Relaxed crystal structures

TeSeO6 (R-3), relaxed in r2SCAN+rVV10:
{"group": "R-3", "cell": {"a": 4.754, "c": 12.628}, "sites": [["Te", "3a", 0, 0, 0], ["Se", "3b", 0, 0, 0.5], ["O", "18f", 0.3476, 0.9842, 0.2472]]}

SbTe2IO12 (P-1), relaxed in r2SCAN+rVV10:
{"group": "P-1", "cell": {"a": 4.913, "b": 5.211, "c": 7.154, "alpha": 85.38, "beta": 90, "gamma": 90}, "sites": [["Sb", "1a", 0, 0, 0], ["I", "1e", 0.5, 0.5, 0], ["Te", "1b", 0, 0, 0.5], ["Te", "1h", 0.5, 0.5, 0.5], ["O", "2i", 0.1882, 0.3307, 0.9283], ["O", "2i", 0.6677, 0.187, 0.0697], ["O", "2i", 0.138, 0.0004, 0.2541], ["O", "2i", 0.6792, 0.8178, 0.4296], ["O", "2i", 0.1821, 0.6787, 0.5706], ["O", "2i", 0.645, 0.498, 0.7538]]}
